Relaxed structures: InSb on amorphous SiO2

The learned potential PET-MAD made the oxide and the electrode by melting and quenching. DFT then relaxed the atoms toward forces of 0.1 eV/Å.

A periodic stack of oxide and electrode (In22O68Sb22Si34), relaxed in r2SCAN:
146
Lattice="10.5 0 0 0 10.5 0 0 0 27.1623" pbc="T T T"
O 7.025 7.106 0.062
O 5.481 4.95 0.346
Si 3.69 8.076 0.458
Si 5.349 3.396 0.766
O 9.541 3.532 0.83
O 6.865 2.832 0.879
Si 0.422 4.404 0.943
Si 6.043 6.297 1.048
O 7.387 9.548 1.13
O 1.751 3.525 1.246
O 4.79 7.274 1.333
O 2.96 9.12 1.435
Si 8.31 2.817 1.629
O 8.716 1.27 1.834
O 2.661 1.204 1.925
O 4.369 3.285 2.063
Si 2.817 2.783 2.211
O 0.19 5.438 2.163
Si 8.174 10.324 2.306
O 6.906 5.882 2.355
Si 2.743 10.228 2.572
O 9.41 9.381 2.706
O 8.037 3.563 3.048
O 1.395 9.86 3.357
O 7.192 0.053 3.569
Si 7.566 5.027 3.565
O 2.466 3.128 3.748
Si 10.496 5.928 3.688
O 3.942 10.268 3.661
O 0.372 7.482 3.768
Si 0.078 9.048 3.761
O 8.929 5.733 4.116
O 4.997 7.153 4.294
O 1.072 5.184 4.646
O 6.394 4.882 4.696
O 0.203 1.546 4.807
Si 2.289 4.175 4.965
O 3.716 4.911 5.24
Si 5.098 5.748 5.168
O 10.095 9.502 5.245
Si 6.932 10.488 5.16
Si 4.052 0.036 5.253
O 5.518 0.741 5.496
O 6.71 8.917 5.579
Si 5.339 8.038 5.66
Si 9.843 0.509 5.791
O 2.77 0.851 5.786
O 8.226 0.666 5.915
Si 1.391 1.691 5.981
O 4.129 9.075 5.989
O 1.827 3.232 6.219
O 5.41 6.641 6.548
O 0.361 0.913 7.049
In 8.833 5.427 7.662
In 9.988 8.332 8.61
Sb 6.993 3.043 8.687
In 2.613 7.688 8.877
In 4.343 1.356 9.057
Sb 5.366 9.047 9.265
In 7.967 0.067 9.371
Sb 7.506 6.855 10.061
In 9.406 2.795 10.298
In 1.775 2.157 10.382
In 2.682 4.994 10.39
Sb 10.191 5.564 10.658
Sb 5.703 4.505 10.815
Sb 1.211 9.684 10.873
Sb 2.934 7.7 12.034
In 8.973 8.51 11.992
In 4.389 1.93 12.126
Sb 5.305 9.452 12.097
Sb 8.009 1.219 12.34
In 7.188 3.943 13.188
In 0.221 1.034 13.259
Sb 9.714 5.333 13.57
Sb 1.587 3.497 13.749
In 6.36 7.002 13.742
In 1.626 6.861 14.463
Sb 3.989 1.217 14.915
In 9.031 8.441 14.983
Sb 1.442 9.752 15.118
Sb 8.328 0.831 15.683
In 5.755 9.467 15.692
Sb 6.291 3.003 15.758
In 1.642 2.97 16.659
Sb 5.154 5.992 16.669
Sb 8.907 6.041 16.798
Sb 1.928 5.948 17.094
In 9.242 3.154 17.438
Sb 1.219 0.094 17.819
In 4.206 2.396 17.93
In 3.192 8.468 17.927
In 7.585 8.072 18.325
Sb 8.724 0.266 18.463
Sb 5.405 10.325 18.555
In 6.574 4.037 18.954
Sb 5.323 6.688 19.407
O 0.19 7.391 20.021
O 1.099 1.959 20.646
O 0.557 4.719 20.793
O 1.819 9.71 21.019
Si 0.063 6.209 21.202
Si 0.752 8.452 21.181
Si 0.473 3.237 21.479
Si 1.721 0.764 21.609
O 9.431 2.902 21.743
O 9.899 9.122 21.771
O 9.075 6.088 21.868
O 3.061 1.499 22.205
O 1.063 7.14 22.173
O 6.877 2.769 22.382
O 3.923 6.83 22.523
O 6.733 7.253 22.619
O 8.507 0.554 22.666
Si 8.367 2.144 22.676
O 0.672 0.616 22.853
O 1.309 3.325 22.878
O 3.733 4.194 22.897
Si 9.838 10.2 22.962
Si 2.839 2.846 23.145
Si 8.041 6.391 23.087
Si 5.274 7.345 23.329
O 7.404 5.055 23.712
Si 3.678 5.635 23.662
Si 6.995 3.526 23.859
O 5.071 8.841 23.884
O 8.371 2.697 24.237
O 8.812 7.141 24.284
O 9.857 9.537 24.41
O 5.029 6.16 24.477
O 3.187 2.391 24.655
O 2.438 5.634 24.701
O 5.72 3.22 24.765
O 5.096 0.634 25.096
Si 9.764 8.111 25.151
Si 4.639 2.149 25.326
O 0.713 7.463 25.338
Si 5.325 9.561 25.305
O 6.853 9.297 25.751
Si 1.645 6.307 25.957
O 4.345 8.941 26.423
O 9.153 8.411 26.618
O 0.729 5.207 26.729
O 4.529 2.487 26.884
O 2.659 6.993 27.01
Si 7.6 8.597 27.002

A periodic stack of oxide and electrode (In22O68Sb22Si34), relaxed in r2SCAN:
146
Lattice="10.5 0 0 0 10.5 0 0 0 27.9865" pbc="T T T"
O 4.778 2.02 0.161
O 7.729 8.863 0.81
Si 9.12 8.031 0.917
Si 6.241 9.392 1.098
O 2.727 0.753 1.163
O 10.103 9.133 1.532
O 6.114 0.414 1.743
Si 5.349 1.837 1.659
O 9.362 6.694 1.836
O 5.723 8.252 2.098
O 5.981 3.266 2.211
O 0.552 0.816 2.329
O 1.507 6.517 2.421
O 3.693 4.881 2.491
Si 2.132 1.162 2.652
O 4.048 2.113 2.726
Si 10.077 10.149 2.766
Si 10.472 6.125 2.897
Si 4.603 3.668 3.064
O 10.431 4.512 3.073
O 8.616 0.248 3.239
Si 2.869 6.111 3.22
O 1.71 2.6 3.373
O 3.903 7.309 3.525
Si 5.423 7.855 3.607
O 2.692 0.045 3.72
Si 0.365 3.265 4.029
O 0.159 9.384 4.068
O 9.491 2.442 4.303
O 6.42 6.768 4.338
O 10.11 6.728 4.351
O 5.635 9.207 4.485
Si 8.523 1.169 4.601
O 4.82 3.95 4.615
O 2.352 5.679 4.667
O 6.972 1.58 4.985
Si 2.973 0.029 5.32
O 4.094 1.235 5.465
O 0.915 3.679 5.514
Si 0.057 9.795 5.627
O 9.266 0.293 5.782
Si 6.769 6.613 5.947
O 1.473 0.042 6.018
Si 5.646 1.463 5.991
Si 1.8 4.949 5.979
Si 9.97 6.86 5.951
Si 5.354 9.216 6.099
O 3.714 9.269 6.085
Si 4.792 4.206 6.221
O 8.376 6.489 6.253
O 10.271 8.4 6.42
O 5.879 5.375 6.52
O 3.237 4.512 6.71
O 0.664 5.948 6.653
O 6.137 7.932 6.687
O 5.943 0.069 6.787
O 5.458 2.842 6.839
In 8.908 2.31 8.531
Sb 4.025 7.226 9.281
In 1.188 0.757 9.515
Sb 3.941 1.895 10.001
In 0.04 8.428 10.129
In 5.514 9.797 10.051
In 2.944 4.675 10.228
Sb 0.09 4.008 10.283
Sb 8.556 10.439 10.375
Sb 6.619 3.044 10.486
In 6.078 5.846 10.702
Sb 8.981 6.232 10.678
Sb 2.681 8.913 11.143
In 10.362 1.697 12.181
Sb 2.947 1.873 12.803
Sb 6.517 9.785 12.869
Sb 6.175 2.257 13.234
In 2.995 4.8 13.279
Sb 5.819 5.686 13.548
In 1.441 7.553 13.625
In 8.509 7.624 13.566
In 10.293 5.045 13.711
Sb 4.487 8.152 14.232
In 8.892 2.521 14.452
Sb 10.281 9.885 14.483
In 3.202 0.276 15.257
Sb 1.206 2.222 16.03
In 7.6 5.78 16.059
Sb 2.491 4.907 16.319
Sb 5.925 0.738 16.403
Sb 6.043 8.248 16.726
Sb 5.401 3.805 16.809
In 2.398 8.056 16.791
In 10.331 6.202 17.013
Sb 9.757 9.075 17.211
In 9.02 3.085 17.335
In 2.117 0.163 18.206
In 8.148 0.672 18.537
In 4.396 6.464 18.569
In 2.046 3.247 18.854
Sb 5.258 0.301 19.156
In 7.213 5.181 19.339
Sb 10.151 4.74 19.502
Sb 4.931 3.21 19.562
O 9.025 9.274 20.604
O 1.404 8.449 21.169
O 6.971 7.746 21.446
Si 10.471 9.156 21.47
O 0.355 0.219 21.649
O 4.208 8.262 21.706
O 2.64 6.238 21.873
Si 8.151 8.768 21.932
Si 2.637 7.846 22.051
O 5.219 5.841 22.159
Si 5.553 7.442 22.215
O 0.987 2.576 22.561
O 9.613 8.367 22.659
O 3.251 3.929 22.809
Si 3.757 5.455 22.769
Si 0.484 1.101 22.973
O 7.415 9.715 23.054
Si 1.811 3.61 23.497
O 2.378 8.162 23.634
O 0.945 4.953 23.836
O 5.827 7.833 23.766
O 9.651 1.037 23.956
O 1.402 0.346 24.126
O 3.773 6.066 24.284
Si 6.721 9.036 24.383
O 2.101 2.899 24.911
Si 2.95 7.322 24.921
O 9.821 6.632 25.121
Si 0.105 0.379 25.156
O 5.712 9.986 25.227
Si 0.584 5.621 25.291
O 7.853 8.412 25.357
O 10.228 9.405 25.674
O 1.776 6.615 25.787
Si 9.351 8.027 25.837
O 3.779 8.298 25.898
O 0.282 1.532 26.297
Si 1.225 2.88 26.271
O 0.442 4.325 26.314
Si 4.577 9.631 26.355
O 3.513 0.34 26.61
O 2.313 2.667 27.441
O 9.449 7.623 27.393
O 5.356 9.356 27.743
Si 3.295 1.43 27.801
